Relaxed structures: P63/mmc C(0001) on Fm-3m CsH(100)

15 cells of C(0001) on 4 of CsH(100), with [25-70] along [011]; the film is strained by +2.9% and −1.0% in the plane and +0.4% along its normal. The learned potential PET-MAD placed the film on the substrate, for up to three pairs of terminations. DFT then relaxed up to 6 Å on each side of the interface, with the rest of the substrate held and the rest of the film rigid, and the same atoms of each slab alone.

The interface (C120Cs24H24), relaxed in r2SCAN+rVV10:
168
Lattice="8.9303 0 0 0 8.9303 0 0 0 43.2" pbc="T T F"
Cs 2.232 2.231 6.599
Cs 6.698 2.231 6.599
Cs 2.232 6.696 6.599
Cs 6.698 6.696 6.599
H 4.46 4.459 6.664
H 8.925 4.459 6.664
H 4.46 8.924 6.664
H 8.925 8.924 6.664
H 2.224 2.231 9.74
H 6.69 2.231 9.74
H 2.224 6.696 9.74
H 6.69 6.696 9.74
Cs 0.012 0.009 9.754
Cs 4.477 0.009 9.754
Cs 0.012 4.474 9.754
Cs 4.477 4.474 9.754
H 0 0 12.919
H 4.465 0 12.919
Cs 2.233 2.233 12.919
Cs 6.698 2.233 12.919
H 0 4.465 12.919
H 4.465 4.465 12.919
Cs 2.233 6.698 12.919
Cs 6.698 6.698 12.919
Cs 0 0 16.077
Cs 4.465 0 16.077
H 2.233 2.233 16.077
H 6.698 2.233 16.077
Cs 0 4.465 16.077
Cs 4.465 4.465 16.077
H 2.233 6.698 16.077
H 6.698 6.698 16.077
Cs 2.224 2.237 19.233
Cs 6.691 2.238 19.232
H 4.457 4.472 19.247
Cs 2.223 6.706 19.233
Cs 6.692 6.705 19.232
H 4.457 0.007 19.251
H 8.923 0.007 19.255
H 8.923 4.472 19.251
H 2.216 2.243 22.277
H 6.683 2.243 22.274
H 2.22 6.706 22.276
H 6.683 6.711 22.272
Cs 4.446 4.466 22.441
Cs 8.916 0.021 22.479
Cs 8.921 4.48 22.455
Cs 4.451 8.926 22.454
C 3.717 0.019 25.883
C 5.1 0.423 25.885
C 1.339 0.611 25.87
C 2.72 1.017 25.876
C 7.889 1.209 25.871
C 0.341 1.612 25.868
C 5.505 1.805 25.878
C 6.888 2.204 25.875
C 3.121 2.399 25.869
C 4.504 2.804 25.877
C 0.742 2.996 25.876
C 2.124 3.4 25.866
C 7.288 3.586 25.879
C 8.671 3.992 25.886
C 4.91 4.186 25.88
C 6.293 4.591 25.878
C 2.526 4.783 25.87
C 3.91 5.185 25.878
C 0.143 5.376 25.884
C 1.525 5.78 25.877
C 6.693 5.974 25.87
C 8.075 6.376 25.872
C 4.313 6.567 25.87
C 5.695 6.973 25.87
C 1.934 7.16 25.877
C 3.314 7.567 25.877
C 8.483 7.758 25.875
C 0.937 8.158 25.879
C 6.099 8.355 25.873
C 7.482 8.757 25.871
C 0.057 0.146 29.19
C 5.222 0.339 29.189
C 6.605 0.741 29.194
C 2.84 0.933 29.192
C 4.222 1.337 29.192
C 0.459 1.529 29.192
C 1.842 1.932 29.187
C 7.01 2.123 29.19
C 8.392 2.527 29.191
C 4.627 2.719 29.19
C 6.01 3.122 29.191
C 2.244 3.315 29.19
C 3.628 3.717 29.193
C 8.794 3.91 29.191
C 1.246 4.314 29.193
C 6.413 4.505 29.193
C 7.795 4.909 29.189
C 4.032 5.1 29.189
C 5.415 5.504 29.19
C 1.651 5.697 29.19
C 3.034 6.1 29.192
C 8.198 6.292 29.19
C 0.65 6.694 29.191
C 5.817 6.887 29.191
C 7.199 7.29 29.192
C 3.437 7.482 29.194
C 4.819 7.886 29.187
C 1.055 8.076 29.19
C 2.438 8.48 29.192
C 7.604 8.673 29.191
C 3.772 0.008 32.52
C 5.157 0.409 32.52
C 1.39 0.604 32.52
C 2.775 1.005 32.52
C 7.939 1.199 32.52
C 0.394 1.6 32.52
C 5.558 1.794 32.52
C 6.943 2.195 32.52
C 3.176 2.39 32.52
C 4.561 2.791 32.52
C 0.795 2.985 32.52
C 2.18 3.386 32.52
C 7.344 3.58 32.52
C 8.729 3.981 32.52
C 4.963 4.176 32.52
C 6.348 4.577 32.52
C 2.581 4.771 32.52
C 3.966 5.172 32.52
C 0.2 5.366 32.52
C 1.585 5.767 32.52
C 6.748 5.962 32.52
C 8.133 6.363 32.52
C 4.367 6.557 32.52
C 5.752 6.958 32.52
C 1.986 7.152 32.52
C 3.371 7.553 32.52
C 8.535 7.748 32.52
C 0.989 8.149 32.52
C 6.153 8.343 32.52
C 7.538 8.744 32.52
C 8.843 0.252 36.047
C 5.077 0.446 36.046
C 6.462 0.847 36.047
C 2.696 1.041 36.046
C 4.08 1.442 36.047
C 0.314 1.636 36.046
C 1.699 2.038 36.047
C 6.863 2.232 36.046
C 8.248 2.633 36.047
C 4.482 2.827 36.046
C 5.867 3.228 36.047
C 2.1 3.422 36.046
C 3.485 3.824 36.047
C 8.649 4.018 36.046
C 1.104 4.419 36.047
C 6.268 4.613 36.046
C 7.653 5.014 36.047
C 3.886 5.208 36.046
C 5.271 5.61 36.047
C 1.505 5.804 36.046
C 2.89 6.205 36.047
C 8.054 6.399 36.046
C 0.508 6.8 36.047
C 5.672 6.995 36.046
C 7.057 7.396 36.047
C 3.291 7.59 36.046
C 4.676 7.991 36.047
C 0.909 8.185 36.046
C 2.294 8.586 36.047
C 7.458 8.781 36.046
